Relaxed surfaces of MnSn3O8 (P21/c)

Miller indices refer to the conventional cell with roughly a = 10.4 Å, b = 4.7 Å, c = 5.6 Å, beta = 97.3°. A slab's termination, or an adsorbate's site, needn't be the most stable one. Unless it was free, the lattice is the bulk crystal's, which may come from another functional.

A (111) slab (8 Mn, 64 O and 24 Sn atoms), relaxed in r2SCAN+rVV10:
96
Lattice="7.281 0 0 1.9129 11.2917 0 0 0 26.8088" pbc="T T F"
O 5.842 2.709 6.997
O 4.531 5.721 7.049
O 2.107 11.112 7.204
O 3.031 8.573 7.302
Sn 5.24 4.226 8.142
Sn 6.563 1.323 8.214
O 1.14 2.265 8.202
O 7.11 5.178 8.196
O 3.377 3.291 8.327
Sn 3.929 7.113 8.336
O 5.786 8.085 8.321
O 4.705 0.361 8.364
O 2.065 6.198 8.409
O 7.975 9.16 8.424
Mn 2.561 9.881 8.398
O 4.44 10.563 8.456
Sn 2.882 1.285 8.553
Sn 1.588 4.225 8.573
Sn 7.587 7.163 8.61
Mn 6.216 9.851 8.702
O 5.957 2.832 9.609
O 4.632 5.658 9.659
O 1.967 11.28 9.653
O 3.176 8.483 9.815
O 2.881 1.341 10.531
O 6.289 9.779 10.491
O 1.521 4.239 10.551
O 7.402 7.095 10.586
Sn 5.886 2.809 11.623
Mn 3.222 8.423 11.648
Sn 9.113 11.165 11.633
O 5.373 0.806 11.68
O 4.043 3.713 11.718
Sn 4.575 5.724 11.676
O 2.724 6.609 11.66
O 5.038 7.734 11.706
O 0.434 1.897 11.785
O 6.383 4.803 11.839
Mn 6.865 8.419 11.843
O 8.679 9.134 11.779
O 3.685 10.247 11.799
Sn 5.486 11.184 11.842
Sn 2.239 2.801 11.869
Sn 8.192 5.722 11.909
O 6.302 9.739 13.033
O 2.94 1.356 13.115
O 1.617 4.276 13.13
O 7.39 7.171 13.107
O 5.84 2.817 13.694
O 3.303 8.293 13.702
O 9.076 11.188 13.679
O 4.391 5.725 13.776
Sn 6.541 1.371 14.94
Sn 2.501 9.741 14.9
O 1.065 2.276 15.024
Sn 5.207 4.28 14.967
O 7.009 5.217 15.01
O 2.015 6.33 15.03
Mn 3.828 7.045 14.966
O 4.31 10.661 14.97
O 4.737 0.459 15.091
O 3.407 3.366 15.129
O 5.655 7.73 15.103
O 7.969 8.855 15.149
Sn 6.119 9.74 15.133
Sn 2.894 1.363 15.186
Sn 1.58 4.299 15.175
Mn 7.471 7.041 15.161
O 3.291 8.368 16.222
O 5.899 2.831 16.277
O 4.404 5.685 16.317
O 9.172 11.225 16.258
O 7.517 6.981 16.994
O 6.061 9.806 17.15
O 2.823 1.34 17.2
O 1.445 4.184 17.155
Mn 4.477 5.613 18.107
Sn 3.106 8.301 18.199
Sn 9.106 11.239 18.236
Sn 5.898 2.887 18.256
O 4.075 3.811 18.445
O 6.253 4.901 18.353
Mn 8.132 5.583 18.411
O 2.718 6.304 18.385
O 8.628 9.266 18.4
O 5.403 0.882 18.482
O 4.907 7.379 18.488
Sn 6.764 8.351 18.473
O 0.36 1.907 18.607
Sn 2.218 2.849 18.595
O 3.583 10.286 18.613
Sn 5.453 11.238 18.667
O 7.663 6.891 19.507
O 1.305 4.352 19.605
O 2.939 1.463 19.812
O 6.163 9.743 19.76

A (010) slab (6 Mn, 48 O and 18 Sn atoms), relaxed in r2SCAN+rVV10:
72
Lattice="5.5862 0 0 -1.4106 10.3617 0 0 0 27.9417" pbc="T T F"
O 3.571 4.201 7.041
O 1.841 6.97 7.044
O -0.013 9.681 7.209
O 5.367 1.498 7.273
Sn 2.182 5.248 8.031
Sn 3.859 2.531 8.128
Sn 0.445 7.918 8.102
Mn 0.138 0.039 8.24
O 2.083 3.293 8.89
O 0.372 5.933 8.856
O 4.217 8.573 8.891
O 3.918 0.647 9.065
O 1.224 0.666 9.56
O 4.95 3.311 9.62
O 3.212 6 9.588
O 1.446 8.659 9.695
Sn -0.682 5.199 10.438
Mn 2.842 0.024 10.465
Sn 1.056 2.527 10.463
Sn 3.188 7.898 10.485
O 2.767 1.721 11.261
O 0.986 4.399 11.316
O -0.749 7.047 11.323
O 2.966 9.74 11.413
O 3.777 4.375 11.925
O 2.042 7.076 11.942
O 0.15 9.719 11.855
O -0.017 1.723 12.009
Mn 0.045 0.022 12.809
Sn 3.846 2.498 12.818
Sn 2.124 5.206 12.8
Sn 0.379 7.902 12.789
O 4.235 8.681 13.593
O 2.191 3.335 13.66
O 0.466 6.026 13.672
O 4.059 0.678 13.772
O 1.266 0.678 14.169
O 4.984 3.335 14.281
O 3.259 6.026 14.269
O 1.442 8.681 14.349
Mn 2.838 0.022 15.133
Sn 1.052 2.499 15.124
Sn -0.669 5.206 15.142
Sn 3.172 7.902 15.153
O 2.776 1.723 15.933
O 0.984 4.375 16.016
O -0.751 7.076 15.999
O 2.943 9.719 16.086
O 0.173 9.74 16.528
O 3.779 4.399 16.625
O 2.044 7.047 16.619
O -0.026 1.721 16.68
Mn 0.049 0.024 17.476
Sn 3.849 2.527 17.479
Sn 2.111 5.199 17.503
Sn 0.395 7.898 17.456
O 4.239 8.659 18.247
O 2.157 3.311 18.321
O 4.017 0.666 18.382
O 0.419 6 18.354
O 1.125 0.647 18.877
O 4.876 3.293 19.052
O 3.165 5.933 19.085
O 1.424 8.573 19.051
Mn 2.931 0.039 19.701
Sn 1.066 2.531 19.814
Sn 3.239 7.918 19.839
Sn -0.611 5.248 19.911
O 2.573 1.498 20.668
O 2.779 9.681 20.733
O 0.778 4.202 20.9
O 4.635 6.97 20.897

A (101) slab (6 Mn, 48 O and 18 Sn atoms), relaxed in r2SCAN+rVV10:
72
Lattice="4.6699 0 0 0 12.5028 0 0 0 27.783" pbc="T T F"
O 0.719 10.986 6.948
O 0.699 7.72 7.003
O 0.63 4.503 7.202
O 0.814 1.811 7.258
Sn 0.099 0.058 8.013
Sn 0.119 9.361 7.984
Sn 0.061 6.186 8.137
Mn 0.129 3.151 8.23
O 3.674 10.934 8.834
O 3.702 1.635 8.873
O 3.688 7.795 8.914
O 3.631 4.633 9.013
O 1.414 0.008 9.513
O 1.51 6.135 9.547
O 1.415 9.318 9.522
O 1.338 3.282 9.596
Sn 2.364 1.626 10.36
Mn 2.395 4.729 10.423
Sn 2.369 10.917 10.396
Sn 2.383 7.734 10.474
O 3.284 0.018 11.283
O 3.21 3.267 11.28
O 3.363 6.119 11.309
O 3.273 9.338 11.338
O 0.934 1.594 11.791
O 0.856 7.681 11.842
O 0.941 10.879 11.847
O 1.028 4.857 11.876
Sn 0.051 3.219 12.658
Mn 0.047 6.249 12.742
Sn 0.042 12.494 12.732
Sn 0.017 9.287 12.807
O 3.801 1.61 13.603
O 3.878 4.825 13.626
O 3.702 7.666 13.621
O 3.808 10.905 13.675
O 1.473 3.162 14.108
O 1.367 6.401 14.162
O 1.543 9.243 14.157
O 1.466 12.457 14.18
Sn 2.352 4.781 14.976
Mn 2.382 7.818 15.041
Sn 2.377 1.573 15.051
Sn 2.386 10.848 15.125
O 3.276 3.188 15.936
O 3.191 6.387 15.941
O 3.363 9.21 15.906
O 3.269 12.473 15.992
O 0.938 4.729 16.445
O 0.949 1.547 16.5
O 1.028 7.948 16.474
O 0.875 10.8 16.503
Sn 0.048 6.333 17.309
Sn 0.035 3.151 17.387
Mn 0.06 9.338 17.36
Sn 0.029 12.441 17.423
O 3.845 7.932 18.236
O 3.673 10.785 18.187
O 3.749 1.556 18.27
O 3.75 4.749 18.261
O 1.296 9.434 18.77
O 1.339 3.133 18.95
O 1.353 6.272 18.869
O 1.368 12.432 18.91
Sn 2.396 7.881 19.647
Mn 2.464 10.916 19.553
Sn 2.434 1.506 19.77
Sn 2.454 4.706 19.799
O 3.149 12.256 20.525
O 2.966 9.564 20.581
O 3.055 3.082 20.834
O 3.034 6.347 20.78

A (011) slab (6 Mn, 48 O and 18 Sn atoms), relaxed in r2SCAN+rVV10 with the first 28 atoms held:
72
Lattice="7.281 0 0 -1.0823 10.4011 0 0 0 25.654" pbc="T T F"
O 4.397 0.194 10.709
O 0.437 3.869 10.911
O 5.396 2.814 11.171
O 1.612 6.535 11.375
Sn -0.075 1.941 11.484
Sn 3.585 1.943 11.46
O 4.412 8.149 11.657
O 1.766 1.114 11.877
O 6.763 0.061 12.228
O 2.949 3.752 12.256
Mn 0.208 9.778 12.386
Mn 3.849 9.778 12.386
O 5.831 5.403 12.517
O 2.017 9.094 12.545
O -0.267 8.041 12.895
O 4.368 1.005 13.115
Sn 1.575 7.214 13.288
Sn 5.195 7.211 13.312
O -0.112 2.62 13.397
O 3.384 6.341 13.601
O 1.062 5.285 13.862
O 4.383 8.961 14.063
Sn 2.893 4.421 14.171
Sn 6.533 4.421 14.171
O 0.319 10.283 14.279
O 4.723 3.557 14.48
O 2.401 2.502 14.74
O 5.897 6.223 14.945
O 0.168 0.467 7.289
O 1.333 2.994 7.268
O 4.722 1.298 7.998
Sn 2.816 2.051 8.026
Sn 6.794 2.239 7.98
O 0.032 8.436 8.097
O 5.901 3.873 8.529
O 2.56 0.167 8.626
Mn -0.435 9.97 8.806
O 1.584 5.707 8.904
O 5 9.332 8.978
Mn 3.267 10.069 8.98
O 2.803 8.307 9.206
O 0.153 1.294 9.628
Sn 0.907 7.44 9.617
O 2.937 2.923 9.792
Sn 4.58 7.496 9.791
O 6.335 6.582 9.893
O 4.076 5.561 10.177
Sn 5.903 4.658 10.435
Sn 2.217 4.769 10.542
O 0.146 9.176 10.535
Sn 0.624 1.581 15.033
O 1.47 7.811 15.223
Sn 4.179 1.736 15.313
O 6.036 0.835 15.513
Mn 4.48 9.49 15.772
O 2.752 10.181 15.838
O -0.088 3.424 15.861
Mn 0.868 9.515 16.027
O 2.761 5.155 16.062
O 6.256 8.858 16.219
O 1.455 0.711 16.649
O 4.072 7.869 16.651
Sn 5.863 6.941 16.802
Sn 2.21 7.029 16.988
O 4.237 2.56 17.179
O 0.35 6.176 17.335
O 1.319 8.731 17.566
Sn -0.026 4.23 17.652
Sn 3.36 4.211 17.736
O 5.415 5.061 17.758
O 1.541 3.466 18.435
O 2.99 5.996 18.53
